Relaxed structures from a DFT study of Si(nPr)(OMe)3 adsorbed on Si(100)-(2×1), with one OH and one H on each dimer, and every OH on the same side of the row

They can include metastable forms and reference structures, such as a clean host or a free molecule. Learned potentials proposed many of the starting structures, and made any amorphous part.

A slab (C6H64O11Si113), relaxed in r2SCAN+rVV10 with the first 64 atoms held:
194
Lattice="15.3747 0 0 0 15.3747 0 0 0 35" pbc="T T F"
H 1.139 0 5.006
H 2.704 0 5.006
H 4.983 0 5.006
H 6.548 0 5.006
H 8.827 0 5.006
H 10.392 0 5.006
H 12.671 0 5.006
H 14.235 0 5.006
H 1.137 3.844 5
H 2.707 3.844 5
H 4.98 3.844 5
H 6.551 3.844 5
H 8.824 3.844 5
H 10.395 3.844 5
H 12.668 3.844 5
H 14.238 3.844 5
H 1.139 7.687 5.006
H 2.704 7.687 5.006
H 4.983 7.687 5.006
H 6.548 7.687 5.006
H 8.827 7.687 5.006
H 10.392 7.687 5.006
H 12.671 7.687 5.006
H 14.235 7.687 5.006
H 1.137 11.531 5
H 2.707 11.531 5
H 4.98 11.531 5
H 6.551 11.531 5
H 8.824 11.531 5
H 10.395 11.531 5
H 12.668 11.531 5
H 14.238 11.531 5
Si 0 0 5.928
Si 3.844 0 5.928
Si 7.687 0 5.928
Si 11.531 0 5.928
Si 0 3.844 5.928
Si 3.844 3.844 5.928
Si 7.687 3.844 5.928
Si 11.531 3.844 5.928
Si 0 7.687 5.928
Si 3.844 7.687 5.928
Si 7.687 7.687 5.928
Si 11.531 7.687 5.928
Si 0 11.531 5.928
Si 3.844 11.531 5.928
Si 7.687 11.531 5.928
Si 11.531 11.531 5.928
Si 0 1.922 7.287
Si 3.844 1.922 7.287
Si 7.687 1.922 7.287
Si 11.531 1.922 7.287
Si 0 5.766 7.287
Si 3.844 5.766 7.287
Si 7.687 5.766 7.287
Si 11.531 5.766 7.287
Si 0 9.609 7.287
Si 3.844 9.609 7.287
Si 7.687 9.609 7.287
Si 11.531 9.609 7.287
Si 0 13.453 7.287
Si 3.844 13.453 7.287
Si 7.687 13.453 7.287
Si 11.531 13.453 7.287
Si 1.921 1.953 8.642
Si 5.766 1.956 8.644
Si 9.61 1.955 8.642
Si 13.452 1.955 8.644
Si 1.922 5.737 8.643
Si 5.766 5.744 8.649
Si 9.608 5.739 8.644
Si 13.453 5.734 8.641
Si 1.922 9.641 8.644
Si 5.766 9.64 8.647
Si 9.609 9.641 8.644
Si 13.453 9.64 8.643
Si 1.922 13.42 8.645
Si 5.766 13.418 8.647
Si 9.608 13.42 8.646
Si 13.453 13.423 8.643
Si 1.92 0 9.921
Si 5.765 0.001 9.92
Si 9.61 0.002 9.92
Si 13.449 0.002 9.921
Si 1.923 7.689 9.923
Si 5.766 7.695 9.938
Si 9.602 7.691 9.927
Si 13.454 7.685 9.918
Si 1.919 3.844 10.074
Si 5.768 3.848 10.078
Si 9.613 3.845 10.076
Si 13.452 3.845 10.079
Si 1.926 11.529 10.083
Si 5.766 11.527 10.089
Si 9.605 11.528 10.084
Si 13.454 11.532 10.077
Si -0.001 7.675 11.238
Si 11.531 7.667 11.233
Si 3.843 15.357 11.24
Si 7.688 15.365 11.238
Si 11.528 15.359 11.244
Si 15.371 15.366 11.24
Si 3.838 7.684 11.254
Si 7.689 7.691 11.264
Si 0 3.842 11.475
Si 3.841 3.843 11.467
Si 7.694 3.845 11.473
Si 11.531 3.841 11.478
Si 0.001 11.519 11.474
Si 3.844 11.512 11.49
Si 7.686 11.511 11.492
Si 11.533 11.525 11.473
Si 3.839 1.821 12.708
Si 7.684 1.822 12.716
Si 11.524 1.816 12.721
Si 15.368 1.821 12.722
Si 0.001 5.857 12.727
Si 3.838 5.853 12.727
Si 7.697 5.856 12.733
Si 11.527 5.858 12.733
Si 0.005 9.498 12.722
Si 11.528 9.497 12.703
Si 3.846 13.538 12.731
Si 7.692 13.543 12.721
Si 11.531 13.54 12.734
Si 15.37 13.542 12.719
Si 3.841 9.499 12.758
Si 7.675 9.504 12.776
Si 1.919 1.216 13.937
Si 5.756 1.217 13.934
Si 9.597 1.21 13.946
Si 13.441 1.21 13.946
Si 5.766 6.435 13.938
Si 1.919 6.465 13.947
Si 13.454 6.474 13.935
Si 13.443 8.896 13.929
Si 1.917 14.174 13.918
Si 5.773 14.176 13.922
Si 9.608 14.162 13.941
Si 13.456 14.162 13.94
Si 9.613 6.482 13.954
Si 5.748 8.84 13.999
Si 1.911 8.883 13.981
Si 9.623 8.91 13.964
H 1.915 5.933 15.343
H 5.761 5.904 15.334
H 13.455 5.965 15.341
H 9.6 13.646 15.346
H 13.463 13.645 15.344
H 1.897 13.68 15.325
H 5.792 13.684 15.327
H 9.619 5.951 15.351
O 1.857 1.835 15.486
O 5.659 1.838 15.482
O 9.494 1.856 15.48
O 13.338 1.853 15.481
O 1.81 9.395 15.55
O 13.332 9.539 15.468
O 9.647 9.577 15.487
O 5.705 9.225 15.594
H 2.709 2.029 15.887
H 6.502 2.002 15.916
H 10.522 9.646 15.883
H 2.356 10.142 15.853
H 5.471 10.129 15.884
H 10.327 1.943 15.954
H 14.17 1.939 15.956
H 14.139 9.484 15.989
H 7.321 11.725 16.29
H 0.778 11.853 16.527
H 3.566 14.425 16.718
O 2.789 11.624 16.845
O 5.332 11.598 16.776
C 6.697 11.775 17.182
C 1.477 11.879 17.362
H 5.111 14.898 17.45
H 6.832 12.747 17.662
C 4.094 14.563 17.665
Si 4.093 11.857 17.829
H 1.43 12.864 17.834
H 6.999 10.977 17.865
H 4.819 8.968 18.106
H 1.194 11.112 18.089
H 3.083 9.072 18.196
H 3.583 15.331 18.247
O 4.118 13.364 18.437
C 3.996 9.208 18.786
C 4.106 10.671 19.241
H 3.917 7.199 19.609
H 5.021 10.818 19.828
H 3.284 10.92 19.924
C 3.997 8.231 19.954
H 4.917 8.32 20.536
H 3.16 8.427 20.629

A slab (C6H64O11Si113), relaxed in r2SCAN+rVV10 with the first 64 atoms held:
194
Lattice="15.3747 0 0 0 15.3747 0 0 0 35" pbc="T T F"
H 1.139 0 5.006
H 2.704 0 5.006
H 4.983 0 5.006
H 6.548 0 5.006
H 8.827 0 5.006
H 10.392 0 5.006
H 12.671 0 5.006
H 14.235 0 5.006
H 1.137 3.844 5
H 2.707 3.844 5
H 4.98 3.844 5
H 6.551 3.844 5
H 8.824 3.844 5
H 10.395 3.844 5
H 12.668 3.844 5
H 14.238 3.844 5
H 1.139 7.687 5.006
H 2.704 7.687 5.006
H 4.983 7.687 5.006
H 6.548 7.687 5.006
H 8.827 7.687 5.006
H 10.392 7.687 5.006
H 12.671 7.687 5.006
H 14.235 7.687 5.006
H 1.137 11.531 5
H 2.707 11.531 5
H 4.98 11.531 5
H 6.551 11.531 5
H 8.824 11.531 5
H 10.395 11.531 5
H 12.668 11.531 5
H 14.238 11.531 5
Si 0 0 5.928
Si 3.844 0 5.928
Si 7.687 0 5.928
Si 11.531 0 5.928
Si 0 3.844 5.928
Si 3.844 3.844 5.928
Si 7.687 3.844 5.928
Si 11.531 3.844 5.928
Si 0 7.687 5.928
Si 3.844 7.687 5.928
Si 7.687 7.687 5.928
Si 11.531 7.687 5.928
Si 0 11.531 5.928
Si 3.844 11.531 5.928
Si 7.687 11.531 5.928
Si 11.531 11.531 5.928
Si 0 1.922 7.287
Si 3.844 1.922 7.287
Si 7.687 1.922 7.287
Si 11.531 1.922 7.287
Si 0 5.766 7.287
Si 3.844 5.766 7.287
Si 7.687 5.766 7.287
Si 11.531 5.766 7.287
Si 0 9.609 7.287
Si 3.844 9.609 7.287
Si 7.687 9.609 7.287
Si 11.531 9.609 7.287
Si 0 13.453 7.287
Si 3.844 13.453 7.287
Si 7.687 13.453 7.287
Si 11.531 13.453 7.287
Si 1.923 1.954 8.645
Si 5.764 1.954 8.648
Si 9.61 1.956 8.642
Si 13.452 1.956 8.642
Si 1.923 5.735 8.644
Si 5.765 5.732 8.648
Si 9.609 5.735 8.643
Si 13.453 5.735 8.644
Si 1.923 9.64 8.645
Si 5.765 9.641 8.645
Si 9.609 9.64 8.644
Si 13.452 9.638 8.643
Si 1.923 13.421 8.643
Si 5.765 13.429 8.649
Si 9.609 13.422 8.642
Si 13.452 13.419 8.64
Si 1.926 -0.001 9.921
Si 5.762 0.007 9.936
Si 9.611 0.002 9.917
Si 13.449 -0.001 9.911
Si 1.922 7.688 9.925
Si 5.764 7.688 9.924
Si 9.609 7.687 9.923
Si 13.452 7.687 9.925
Si 1.925 3.845 10.081
Si 5.764 3.841 10.089
Si 9.609 3.845 10.081
Si 13.454 3.845 10.079
Si 1.925 11.531 10.08
Si 5.766 11.533 10.08
Si 9.612 11.531 10.078
Si 13.451 11.528 10.076
Si 7.697 -0.001 11.242
Si 0 7.671 11.245
Si 3.843 7.674 11.248
Si 7.686 7.671 11.242
Si 11.529 7.672 11.245
Si 11.533 15.355 11.235
Si 15.37 15.36 11.223
Si 3.836 15.366 11.261
Si 0.003 3.839 11.476
Si 3.84 3.831 11.49
Si 7.691 3.836 11.484
Si 11.533 3.838 11.476
Si -0.001 11.521 11.469
Si 3.846 11.528 11.482
Si 7.69 11.528 11.473
Si 11.532 11.525 11.478
Si 7.702 1.818 12.738
Si 11.531 1.809 12.708
Si 15.371 1.808 12.703
Si 0.003 5.854 12.736
Si 3.844 5.855 12.737
Si 7.689 5.855 12.735
Si 11.532 5.854 12.734
Si 3.84 9.505 12.728
Si 7.683 9.503 12.715
Si 11.525 9.503 12.723
Si 15.369 9.502 12.721
Si 3.845 13.54 12.746
Si 7.698 13.549 12.717
Si 11.531 13.542 12.731
Si 15.367 13.543 12.706
Si 3.826 1.815 12.752
Si 13.45 1.21 13.932
Si 1.924 6.479 13.948
Si 5.768 6.474 13.946
Si 9.611 6.474 13.946
Si 13.454 6.473 13.944
Si 5.763 8.897 13.947
Si 9.597 8.896 13.946
Si 13.444 8.896 13.947
Si 1.902 14.15 13.929
Si 5.783 14.17 13.93
Si 9.611 14.162 13.944
Si 13.457 14.162 13.933
Si 1.883 1.201 13.974
Si 5.776 1.231 13.953
Si 9.625 1.21 13.964
Si 1.912 8.905 13.952
H 9.61 5.96 15.349
H 13.454 5.959 15.348
H 1.84 13.595 15.312
H 5.834 13.61 15.317
H 9.604 13.634 15.343
H 13.469 13.643 15.336
H 1.922 5.962 15.352
H 5.766 5.96 15.35
O 1.683 1.822 15.497
O 9.634 1.84 15.501
O 5.865 1.914 15.452
O 13.369 1.861 15.464
O 5.688 9.545 15.482
O 9.486 9.546 15.478
O 13.349 9.543 15.48
O 1.812 9.558 15.483
H 14.214 1.942 15.92
H 10.507 1.967 15.886
H 6.533 9.617 15.939
H 2.648 9.708 15.934
H 5.069 1.894 16.011
H 10.313 9.606 15.966
H 14.183 9.609 15.956
H 2.422 1.765 16.13
H 4.008 12.045 16.168
H 4.076 14.627 16.369
H 3.565 3.914 16.886
C 3.725 12 17.223
H 6.69 15.031 17.152
O 3.818 1.922 17.306
H 2.634 11.974 17.274
H 2.667 14.53 17.389
C 3.764 14.534 17.417
H 7.427 1.23 17.479
H 4.114 11.064 17.631
C 3.882 3.299 17.727
C 6.969 0.357 17.944
H 4.905 3.559 18.003
C 4.274 13.204 17.982
H 5.368 13.187 17.95
Si 4.267 0.684 18.331
H 3.216 3.457 18.575
H 7.686 15.248 18.609
O 5.84 0.751 18.723
H 4.003 13.121 19.041
O 3.449 0.967 19.704
C 3.786 0.466 20.991
H 4.865 0.338 21.097
H 3.29 14.883 21.166
H 3.438 1.181 21.737

A slab (C6H64O11Si113), relaxed in r2SCAN+rVV10 with the first 64 atoms held:
194
Lattice="15.3747 0 0 0 15.3747 0 0 0 35" pbc="T T F"
H 1.139 0 5.006
H 2.704 0 5.006
H 4.983 0 5.006
H 6.548 0 5.006
H 8.827 0 5.006
H 10.392 0 5.006
H 12.671 0 5.006
H 14.235 0 5.006
H 1.137 3.844 5
H 2.707 3.844 5
H 4.98 3.844 5
H 6.551 3.844 5
H 8.824 3.844 5
H 10.395 3.844 5
H 12.668 3.844 5
H 14.238 3.844 5
H 1.139 7.687 5.006
H 2.704 7.687 5.006
H 4.983 7.687 5.006
H 6.548 7.687 5.006
H 8.827 7.687 5.006
H 10.392 7.687 5.006
H 12.671 7.687 5.006
H 14.235 7.687 5.006
H 1.137 11.531 5
H 2.707 11.531 5
H 4.98 11.531 5
H 6.551 11.531 5
H 8.824 11.531 5
H 10.395 11.531 5
H 12.668 11.531 5
H 14.238 11.531 5
Si 0 0 5.928
Si 3.844 0 5.928
Si 7.687 0 5.928
Si 11.531 0 5.928
Si 0 3.844 5.928
Si 3.844 3.844 5.928
Si 7.687 3.844 5.928
Si 11.531 3.844 5.928
Si 0 7.687 5.928
Si 3.844 7.687 5.928
Si 7.687 7.687 5.928
Si 11.531 7.687 5.928
Si 0 11.531 5.928
Si 3.844 11.531 5.928
Si 7.687 11.531 5.928
Si 11.531 11.531 5.928
Si 0 1.922 7.287
Si 3.844 1.922 7.287
Si 7.687 1.922 7.287
Si 11.531 1.922 7.287
Si 0 5.766 7.287
Si 3.844 5.766 7.287
Si 7.687 5.766 7.287
Si 11.531 5.766 7.287
Si 0 9.609 7.287
Si 3.844 9.609 7.287
Si 7.687 9.609 7.287
Si 11.531 9.609 7.287
Si 0 13.453 7.287
Si 3.844 13.453 7.287
Si 7.687 13.453 7.287
Si 11.531 13.453 7.287
Si 1.925 1.954 8.646
Si 5.762 1.953 8.646
Si 9.612 1.954 8.643
Si 13.45 1.957 8.643
Si 1.926 5.734 8.646
Si 5.761 5.734 8.644
Si 9.613 5.735 8.643
Si 13.45 5.735 8.646
Si 1.924 9.642 8.645
Si 5.765 9.641 8.645
Si 9.61 9.64 8.644
Si 13.451 9.64 8.644
Si 1.93 13.425 8.646
Si 5.757 13.423 8.644
Si 9.617 13.421 8.641
Si 13.446 13.424 8.644
Si 1.942 0.003 9.928
Si 5.743 -0.001 9.925
Si 9.632 -0.001 9.917
Si 13.431 0.005 9.92
Si 1.922 7.689 9.925
Si 5.763 7.687 9.924
Si 9.61 7.687 9.922
Si 13.451 7.688 9.925
Si 1.932 3.844 10.085
Si 5.753 3.844 10.082
Si 9.622 3.845 10.079
Si 13.446 3.845 10.084
Si 1.926 11.532 10.081
Si 5.764 11.532 10.08
Si 9.614 11.531 10.079
Si 13.448 11.53 10.077
Si -0.001 7.669 11.245
Si 3.843 7.678 11.248
Si 7.686 7.665 11.24
Si 11.529 7.677 11.246
Si 7.69 15.33 11.188
Si 15.37 15.345 11.196
Si 3.844 0.017 11.296
Si 11.53 0.016 11.284
Si 7.688 3.847 11.45
Si 0.003 3.843 11.464
Si 3.843 3.825 11.508
Si 11.532 3.829 11.503
Si 3.847 11.533 11.485
Si 7.69 11.522 11.47
Si 11.532 11.534 11.484
Si 15.372 11.52 11.467
Si 7.7 1.794 12.614
Si 15.369 1.795 12.648
Si 7.69 5.848 12.733
Si 0 5.851 12.737
Si 3.843 5.859 12.736
Si 11.533 5.859 12.734
Si 3.841 9.508 12.731
Si 7.683 9.498 12.71
Si 11.524 9.508 12.727
Si 15.368 9.502 12.72
Si 7.699 13.541 12.712
Si 15.359 13.543 12.696
Si 11.531 13.551 12.746
Si 3.843 1.833 12.833
Si 11.532 1.833 12.812
Si 3.841 13.546 12.755
Si 5.856 1.207 13.939
Si 1.922 6.481 13.947
Si 5.768 6.474 13.942
Si 9.611 6.472 13.945
Si 13.454 6.474 13.947
Si 5.765 8.897 13.946
Si 9.594 8.895 13.944
Si 13.444 8.897 13.948
Si 1.889 14.151 13.925
Si 5.787 14.161 13.936
Si 9.602 14.17 13.945
Si 13.462 14.166 13.943
Si 1.846 1.202 13.967
Si 9.551 1.219 13.953
Si 13.505 1.216 13.966
Si 1.911 8.906 13.951
H 5.768 5.96 15.348
H 9.607 5.96 15.348
H 1.817 13.592 15.307
H 9.575 13.642 15.343
H 13.491 13.629 15.338
H 5.833 13.653 15.344
O 6.209 1.83 15.446
H 1.922 5.966 15.352
H 13.453 5.961 15.351
O 1.52 1.815 15.473
O 13.65 1.848 15.49
O 9.347 1.855 15.473
O 5.702 9.545 15.483
O 9.476 9.543 15.477
O 13.355 9.545 15.482
O 1.812 9.558 15.484
H 8.411 2 15.674
H 14.567 1.944 15.78
H 6.554 9.635 15.922
H 2.65 9.697 15.937
H 10.303 9.614 15.964
H 14.191 9.619 15.951
H 5.978 1.302 16.235
H 2.21 1.762 16.166
H 3.939 12.065 16.225
H 3.721 14.589 16.42
H 4.739 3.494 16.987
H 3.01 3.896 16.988
C 3.726 11.999 17.296
O 3.428 1.935 17.401
H 2.644 11.896 17.413
C 3.786 3.321 17.491
C 3.574 14.524 17.507
H 2.487 14.476 17.645
H 4.204 11.093 17.673
O 5.818 0.78 17.914
H 5.32 13.316 17.896
H 7.008 2.476 17.962
C 4.236 13.24 18.021
Si 4.195 0.733 18.209
H 3.846 3.633 18.536
C 6.77 1.612 18.585
H 7.677 1.031 18.748
H 4.057 13.134 19.096
H 6.38 1.96 19.544
O 3.945 1.01 19.796
H 5.447 15.126 20.536
C 4.511 0.229 20.841
H 3.807 14.829 21.153
H 4.712 0.883 21.69

A slab (C6H64O11Si113), relaxed in r2SCAN+rVV10 with the first 64 atoms held:
194
Lattice="15.3747 0 0 0 15.3747 0 0 0 35" pbc="T T F"
H 1.139 0 5.006
H 2.704 0 5.006
H 4.983 0 5.006
H 6.548 0 5.006
H 8.827 0 5.006
H 10.392 0 5.006
H 12.671 0 5.006
H 14.235 0 5.006
H 1.137 3.844 5
H 2.707 3.844 5
H 4.98 3.844 5
H 6.551 3.844 5
H 8.824 3.844 5
H 10.395 3.844 5
H 12.668 3.844 5
H 14.238 3.844 5
H 1.139 7.687 5.006
H 2.704 7.687 5.006
H 4.983 7.687 5.006
H 6.548 7.687 5.006
H 8.827 7.687 5.006
H 10.392 7.687 5.006
H 12.671 7.687 5.006
H 14.235 7.687 5.006
H 1.137 11.531 5
H 2.707 11.531 5
H 4.98 11.531 5
H 6.551 11.531 5
H 8.824 11.531 5
H 10.395 11.531 5
H 12.668 11.531 5
H 14.238 11.531 5
Si 0 0 5.928
Si 3.844 0 5.928
Si 7.687 0 5.928
Si 11.531 0 5.928
Si 0 3.844 5.928
Si 3.844 3.844 5.928
Si 7.687 3.844 5.928
Si 11.531 3.844 5.928
Si 0 7.687 5.928
Si 3.844 7.687 5.928
Si 7.687 7.687 5.928
Si 11.531 7.687 5.928
Si 0 11.531 5.928
Si 3.844 11.531 5.928
Si 7.687 11.531 5.928
Si 11.531 11.531 5.928
Si 0 1.922 7.287
Si 3.844 1.922 7.287
Si 7.687 1.922 7.287
Si 11.531 1.922 7.287
Si 0 5.766 7.287
Si 3.844 5.766 7.287
Si 7.687 5.766 7.287
Si 11.531 5.766 7.287
Si 0 9.609 7.287
Si 3.844 9.609 7.287
Si 7.687 9.609 7.287
Si 11.531 9.609 7.287
Si 0 13.453 7.287
Si 3.844 13.453 7.287
Si 7.687 13.453 7.287
Si 11.531 13.453 7.287
Si 1.921 1.954 8.648
Si 5.766 1.955 8.644
Si 9.608 1.956 8.641
Si 13.454 1.954 8.644
Si 1.921 5.733 8.647
Si 5.766 5.735 8.644
Si 9.609 5.736 8.643
Si 13.454 5.736 8.644
Si 1.922 9.643 8.645
Si 5.766 9.641 8.645
Si 9.608 9.639 8.643
Si 13.454 9.641 8.645
Si 1.921 13.43 8.649
Si 5.766 13.423 8.643
Si 9.608 13.419 8.639
Si 13.455 13.421 8.642
Si 1.916 0.007 9.938
Si 5.766 0.001 9.92
Si 9.603 -0.001 9.91
Si 13.458 -0.001 9.919
Si 1.92 7.689 9.924
Si 5.765 7.688 9.923
Si 9.608 7.688 9.925
Si 13.454 7.689 9.925
Si 1.92 3.842 10.088
Si 5.766 3.845 10.081
Si 9.61 3.846 10.079
Si 13.457 3.846 10.08
Si 1.922 11.535 10.081
Si 5.767 11.532 10.08
Si 9.607 11.529 10.076
Si 13.456 11.531 10.08
Si -0.001 7.676 11.248
Si 3.843 7.671 11.241
Si 7.686 7.673 11.245
Si 11.531 7.671 11.244
Si 3.85 15.371 11.244
Si 7.689 15.359 11.239
Si 11.526 15.358 11.217
Si 15.364 -0.001 11.264
Si 3.847 3.836 11.481
Si 7.69 3.838 11.477
Si 11.535 3.84 11.473
Si 15.371 3.832 11.491
Si 0.002 11.531 11.483
Si 3.845 11.531 11.477
Si 7.688 11.527 11.479
Si 11.529 11.522 11.469
Si 3.852 1.818 12.732
Si 7.689 1.813 12.717
Si 11.531 1.806 12.693
Si 0 5.856 12.736
Si 3.845 5.855 12.733
Si 7.688 5.855 12.733
Si 11.534 5.854 12.735
Si 3.839 9.504 12.715
Si 7.682 9.504 12.724
Si 11.526 9.503 12.72
Si 15.372 9.507 12.728
Si 7.687 13.545 12.732
Si 11.521 13.544 12.704
Si 15.371 13.545 12.746
Si 3.85 13.55 12.728
Si 15.354 1.82 12.761
Si 9.617 1.212 13.932
Si 1.924 6.475 13.945
Si 5.767 6.475 13.944
Si 9.611 6.474 13.943
Si 13.454 6.481 13.948
Si 1.919 8.898 13.947
Si 5.753 8.897 13.944
Si 9.601 8.897 13.947
Si 1.931 14.17 13.942
Si 5.768 14.166 13.946
Si 9.614 14.164 13.933
Si 13.429 14.153 13.93
Si 1.924 1.221 13.953
Si 5.774 1.215 13.959
Si 13.408 1.205 13.981
Si 13.443 8.906 13.952
H 5.766 5.962 15.348
H 9.61 5.96 15.348
H 1.96 13.648 15.345
H 5.766 13.641 15.346
H 9.627 13.645 15.335
H 13.367 13.592 15.312
H 1.924 5.962 15.35
H 13.453 5.965 15.352
O 13.164 1.823 15.495
O 1.907 1.883 15.462
O 5.764 1.85 15.498
O 9.571 1.861 15.466
O 1.85 9.547 15.483
O 5.645 9.545 15.478
O 9.51 9.542 15.481
O 13.344 9.56 15.483
H 6.635 1.968 15.891
H 10.433 1.954 15.887
H 2.698 9.634 15.929
H 10.348 9.62 15.949
H 14.182 9.71 15.934
H 6.475 9.616 15.959
H 2.067 1.308 16.232
H 13.855 1.737 16.182
H 0.08 12.039 16.222
H 15.288 14.572 16.459
H 0.841 3.485 17.187
H 14.48 3.849 17.254
C 15.265 11.962 17.296
H 14.184 11.876 17.436
C 15.158 14.485 17.547
O 14.95 1.885 17.581
H 0.361 11.043 17.65
C 15.283 3.273 17.712
H 14.073 14.448 17.704
H 3.367 2.318 17.786
O 2.035 0.743 17.903
H 1.519 13.245 17.876
C 0.436 13.185 18.026
Si 0.429 0.672 18.276
C 3.003 1.598 18.521
H 15.364 3.546 18.766
H 3.84 0.987 18.86
H 0.28 13.066 19.104
H 2.576 2.131 19.373
O 0.27 0.875 19.887
H 1.891 15.041 20.433
C 1.004 0.145 20.86
H 0.37 14.75 21.304
H 1.324 0.832 21.646
